Relaxed surfaces of H2CMo4 (Pbam)

Miller indices refer to the conventional cell with roughly a = 4.7 Å, b = 10.3 Å, c = 3.0 Å. A slab's termination, or an adsorbate's site, needn't be the most stable one. Unless it was free, the lattice is the bulk crystal's, which may come from another functional.

A (010) slab (4 C, 8 H and 16 Mo atoms), relaxed in r2SCAN:
28
Lattice="2.984 0 0 0 4.6565 0 0 0 35.2833" pbc="T T F"
H 0 4.573 7.406
Mo 1.492 3.601 8.257
Mo 0 1.038 9.067
C 1.492 2.319 9.838
Mo 0 3.537 10.724
Mo 1.492 1.192 11.617
H 0 0.017 12.469
H 0 2.334 12.512
Mo 1.492 3.51 13.29
Mo 0 1.195 14.191
C 1.492 0.003 15.052
Mo 0 3.466 15.912
Mo 1.492 1.158 16.811
H 0 2.329 17.627
H 0 0.001 17.657
Mo 1.492 3.486 18.472
Mo 0 1.138 19.371
C 1.492 2.331 20.231
Mo 0 3.524 21.092
Mo 1.492 1.182 21.993
H 0 0.005 22.772
H 0 2.345 22.814
Mo 1.492 3.521 23.666
Mo 0 1.208 24.559
C 1.492 4.647 25.445
Mo 0 3.367 26.216
Mo 1.492 1.273 27.026
H 0 2.244 27.877

A (010) slab (4 C, 8 H and 16 Mo atoms), relaxed in r2SCAN with the first 17 atoms held:
28
Lattice="2.984 0 0 0 4.6565 0 0 0 34.4986" pbc="T T F"
Mo 1.492 1.175 11.658
H 0 0.003 12.474
H 0 2.331 12.504
Mo 1.492 3.503 13.32
Mo 0 1.189 14.216
C 1.492 0 15.081
Mo 0 3.467 15.945
Mo 1.492 1.153 16.841
H 0 2.325 17.657
H 0 4.653 17.688
Mo 1.492 3.481 18.504
Mo 0 1.139 19.4
C 1.492 2.328 20.264
Mo 0 3.517 21.129
Mo 1.492 1.175 22.025
H 0 0.003 22.841
H 0 2.331 22.872
H 0 4.605 7.501
H 0 2.449 7.598
Mo 1.492 3.544 8.246
Mo 0 1.082 9.091
C 1.492 2.325 9.889
Mo 0 3.527 10.767
Mo 1.492 3.513 23.717
Mo 0 1.212 24.598
C 1.492 4.643 25.488
Mo 0 3.308 26.27
Mo 1.492 1.304 27.017

A (111) slab (10 C, 20 H and 40 Mo atoms), relaxed in r2SCAN:
70
Lattice="5.5306 0 0 1.61 10.6672 0 0 0 26.3855" pbc="T T F"
H 6.172 7.744 6.29
Mo 2.183 7.618 7.391
Mo 5.102 8.327 7.74
H 2.205 1.495 8.001
C 5.068 3.863 8.132
Mo 1.392 4.853 8.196
C 3.21 9.169 8.177
Mo 4.029 5.673 8.251
Mo 0.539 2.13 8.712
Mo 3.256 2.974 8.749
H 4.271 0.968 8.886
H 2.32 6.483 8.881
Mo 6.879 9.845 9.096
Mo 4.111 10.658 9.307
Mo 6.023 7.091 9.65
Mo 3.296 7.891 9.993
H 0.725 0.682 10.099
H 4.273 6.09 10.189
Mo 5.25 4.264 10.373
Mo 2.472 5.109 10.544
C 3.438 3.258 10.742
C 1.483 8.617 10.738
Mo 4.433 1.391 10.919
Mo 1.633 2.258 11.113
H 2.65 0.452 11.332
H 6.235 5.746 11.427
Mo 5.226 9.31 11.54
Mo 2.478 10.175 11.76
Mo 4.458 6.448 12.19
Mo 1.745 7.34 12.416
H 4.608 0.173 12.571
H 2.679 5.516 12.624
Mo 3.695 3.633 12.811
Mo 0.885 4.519 13.008
C 1.856 2.671 13.193
C 5.426 8.004 13.193
Mo 2.827 0.823 13.378
Mo 5.548 1.709 13.575
H 4.634 5.169 13.814
H 2.643 10.493 13.762
Mo 3.577 8.669 13.97
Mo 6.395 9.561 14.196
Mo 2.844 5.834 14.625
Mo 5.627 6.699 14.845
H 4.618 10.263 14.959
H 1.062 4.89 15.053
Mo 2.079 3.083 15.273
Mo 4.809 3.951 15.466
C 5.804 2.083 15.643
C 3.839 7.392 15.647
Mo 1.24 0.233 15.841
Mo 3.993 1.077 16.013
H 6.58 9.919 16.197
H 2.987 4.66 16.286
Mo 2.026 8.118 16.392
Mo 4.829 8.918 16.735
Mo 1.211 5.351 17.079
Mo 3.973 6.164 17.289
H 4.972 4.374 17.5
H 3.002 9.526 17.505
Mo 0.456 2.368 17.637
Mo 3.173 3.212 17.674
Mo 6.823 10.336 18.135
Mo 2.32 0.489 18.19
C 2.112 6.84 18.208
C 4.174 1.479 18.254
H 1.507 3.846 18.384
Mo 5.751 7.682 18.645
Mo 3.139 8.391 18.995
H 4.68 8.264 20.096

A (101) slab (10 C, 20 H and 40 Mo atoms), relaxed in r2SCAN:
70
Lattice="5.5306 0 0 0 10.3671 0 0 0 27.13" pbc="T T F"
H 0.645 8.556 6.265
Mo 2.163 8.653 7.396
Mo 5.079 9.386 7.568
C 3.195 10.356 7.795
H 0.295 2.379 8.158
Mo 1.311 0.74 8.578
Mo 4.17 1.557 8.715
Mo 4.029 6.929 8.678
Mo 1.403 6.115 8.804
C 5.083 5.168 8.98
H 2.319 7.851 9.087
H 2.304 2.67 9.179
Mo 0.487 8.6 9.729
Mo 0.527 3.506 9.772
Mo 3.29 4.35 9.764
Mo 3.292 9.464 9.87
H 4.279 2.66 10.405
C 1.474 10.346 10.438
H 4.275 7.75 10.475
Mo 5.2 0.864 11.009
Mo 2.473 1.763 11.028
Mo 2.474 6.891 11.037
Mo 5.253 6.02 11.072
H 0.689 2.578 11.654
C 3.445 5.14 11.654
H 0.694 7.713 11.746
Mo 4.438 3.393 12.293
Mo 1.65 4.273 12.282
Mo 4.46 8.589 12.331
Mo 1.732 9.505 12.342
H 2.643 2.55 12.928
C 5.423 10.341 12.946
H 2.672 7.78 12.97
Mo 3.585 0.819 13.547
Mo 0.869 1.726 13.556
Mo 3.698 6.003 13.583
Mo 0.883 6.909 13.574
H 4.61 2.597 14.16
C 1.86 5.157 14.184
H 4.639 7.734 14.202
Mo 2.823 3.405 14.799
Mo 0.02 4.322 14.788
Mo 2.844 8.576 14.837
Mo 0.102 9.456 14.848
H 1.057 2.529 15.384
H 1.063 7.762 15.476
C 3.838 10.324 15.476
Mo 2.03 0.836 16.058
Mo 4.809 1.707 16.093
Mo 2.083 6.048 16.121
Mo 4.809 6.947 16.102
H 3.007 2.566 16.655
C 0.278 5.163 16.692
H 3.003 7.843 16.725
Mo 3.99 4.281 17.26
Mo 1.265 3.417 17.401
Mo 1.225 8.69 17.358
Mo 3.992 9.534 17.366
H 4.963 2.667 18.043
H 4.978 7.853 17.951
C 2.199 10.351 18.15
Mo 0.348 0.931 18.326
Mo 3.112 6.741 18.415
Mo 3.253 1.746 18.452
Mo 0.441 5.923 18.552
H 1.457 7.562 18.972
C 4.088 5.173 19.335
Mo 2.204 4.202 19.562
Mo 5.119 3.47 19.734
H 1.106 3.373 20.865

A (130) slab (8 C, 16 H and 32 Mo atoms), relaxed in r2SCAN:
56
Lattice="2.984 0 0 0 17.3961 0 0 0 25.7111" pbc="T T F"
H 0 2.252 7.337
Mo 0 15.949 7.489
Mo 1.492 0.88 8.112
Mo 1.492 3.502 8.09
H 0 10.725 8.211
C 1.492 7.461 8.596
Mo 0 5.996 8.731
C 1.492 16.248 8.775
Mo 0 8.909 8.894
H 0 4.082 9.202
H 0 12.766 9.25
Mo 1.492 11.305 9.381
Mo 1.492 14.231 9.442
Mo 0 2.052 10.117
Mo 0 16.599 10.205
Mo 1.492 4.447 10.68
H 0 5.87 10.731
Mo 1.492 7.293 10.772
H 0 14.601 10.784
Mo 0 9.699 11.348
C 1.492 11.208 11.406
C 1.492 2.513 11.521
Mo 0 12.709 11.505
H 0 7.763 12.125
Mo 1.492 0.541 12.24
Mo 1.492 15.046 12.165
H 0 16.517 12.199
Mo 0 5.789 12.817
Mo 0 2.99 12.894
Mo 1.492 8.238 13.472
H 0 9.658 13.512
Mo 1.492 11.129 13.546
H 0 1.016 13.586
C 1.492 6.266 14.19
Mo 0 13.466 14.206
C 1.492 14.967 14.305
Mo 0 16.476 14.363
Mo 1.492 1.486 14.939
H 0 11.574 14.927
H 0 2.91 14.98
Mo 1.492 4.332 15.032
Mo 0 9.576 15.506
Mo 0 6.727 15.594
Mo 1.492 11.944 16.269
Mo 1.492 14.87 16.33
H 0 4.697 16.509
H 0 13.409 16.461
Mo 0 17.266 16.817
C 1.492 9.927 16.936
Mo 0 2.783 16.98
C 1.492 1.318 17.115
H 0 15.45 17.5
Mo 1.492 5.277 17.621
Mo 1.492 7.899 17.6
Mo 0 10.226 18.223
H 0 6.527 18.375
